Relaxed structures from a DFT study of gaseous HfF4(py); name: tetrafluoro(pyridine)hafnium

They can include metastable forms and fragments. An ion may have rearranged or come apart. Learned potentials proposed many of the starting structures.

The neutral form of HfF4(py) (5 C, 4 F, 5 H, 1 Hf and 1 N atoms, singlet), relaxed in ωB97X-D3(BJ):
16
pbc="F F F"
Hf 1.865 -0.507 -1.85
F 0.924 0.902 -2.777
F 0.968 -2.207 -1.837
F 3.042 -0.149 -0.357
F 3.213 -0.854 -3.176
C 0.488 -0.141 1.127
C -0.478 0.044 2.11
C -1.764 0.418 1.722
C -2.034 0.598 0.366
C -1.008 0.394 -0.551
N 0.225 0.027 -0.176
H 1.514 -0.424 1.375
H -0.219 -0.103 3.16
H -2.548 0.571 2.47
H -3.024 0.896 0.016
H -1.163 0.534 -1.623

The cation of HfF4(py) (5 C, 4 F, 5 H, 1 Hf and 1 N atoms, charge +1, doublet), relaxed in ωB97X-D3(BJ):
16
pbc="F F F"
Hf 2.979 1.011 -1.737
F 4.282 -0.264 -2.233
F 2.699 0.983 0.162
F 1.234 0.445 -2.317
F 3.365 2.756 -2.351
C 0.017 0.022 1.286
C -1.087 -0.366 2.057
C -2.255 -0.775 1.406
C -2.331 -0.802 0.01
C -1.212 -0.41 -0.736
N -0.187 -0.051 -0.005
H 0.988 0.364 1.66
H -1.003 -0.336 3.146
H -3.122 -1.079 1.998
H -3.233 -1.118 -0.52
H -1.133 -0.382 -1.827

The anion of HfF4(py) (5 C, 4 F, 5 H, 1 Hf and 1 N atoms, charge -1, doublet), relaxed in ωB97X-D3(BJ):
16
pbc="F F F"
Hf 1.307 -1.489 1.553
F 1.13 -1.344 3.492
F 2.537 -2.831 0.849
F -0.221 -2.749 1.452
F 2.716 -0.096 1.524
C 0.666 1.035 -0.229
C -0.028 1.859 -1.076
C -1.315 1.498 -1.568
C -1.817 0.242 -1.119
C -1.091 -0.549 -0.268
N 0.177 -0.201 0.217
H 1.652 1.304 0.15
H 0.437 2.807 -1.367
H -1.881 2.142 -2.245
H -2.799 -0.118 -1.444
H -1.469 -1.511 0.081

The neutral form of HfF3(py) (5 C, 3 F, 5 H, 1 Hf and 1 N atoms, doublet), relaxed in ωB97X-D3(BJ):
15
pbc="F F F"
Hf -0.81 -1.894 1.569
F -1.23 -3.421 0.499
F 0.652 -2.311 2.734
F -2.269 -1.238 2.614
C 0.362 -0.665 -0.952
C 0.864 0.322 -1.754
C 0.785 1.685 -1.371
C 0.149 1.972 -0.136
C -0.346 0.969 0.65
N -0.245 -0.389 0.29
H 0.4 -1.72 -1.238
H 1.322 0.035 -2.704
H 1.184 2.478 -2.004
H 0.036 3.004 0.205
H -0.854 1.174 1.598

The cation of HfF3(py) (5 C, 3 F, 5 H, 1 Hf and 1 N atoms, charge +1, singlet), relaxed in ωB97X-D3(BJ):
15
pbc="F F F"
Hf -0.828 -1.961 1.627
F -1.368 -3.324 0.446
F 0.667 -2.434 2.662
F -2.197 -1.134 2.62
C 0.43 -0.657 -0.892
C 0.885 0.332 -1.748
C 0.72 1.67 -1.378
C 0.102 1.977 -0.163
C -0.329 0.94 0.647
N -0.163 -0.355 0.287
H 0.529 -1.718 -1.14
H 1.358 0.055 -2.692
H 1.067 2.47 -2.038
H -0.047 3.011 0.156
H -0.824 1.129 1.605

The anion of HfF3(py) (5 C, 3 F, 5 H, 1 Hf and 1 N atoms, charge -1, singlet), relaxed in ωB97X-D3(BJ):
15
pbc="F F F"
Hf -0.595 -1.238 1.69
F 0.221 -2.962 1.142
F 0.715 -0.758 3.082
F -2.306 -1.649 2.547
C -0.371 -0.566 -1.506
C 0.6 0.296 -1.914
C 1.16 1.218 -0.926
C 0.528 1.417 0.257
C -0.727 0.688 0.58
N -0.87 -0.558 -0.23
H -0.75 -1.352 -2.177
H 0.999 0.248 -2.931
H 2.094 1.745 -1.153
H 0.934 2.136 0.982
H -1.63 1.336 0.557
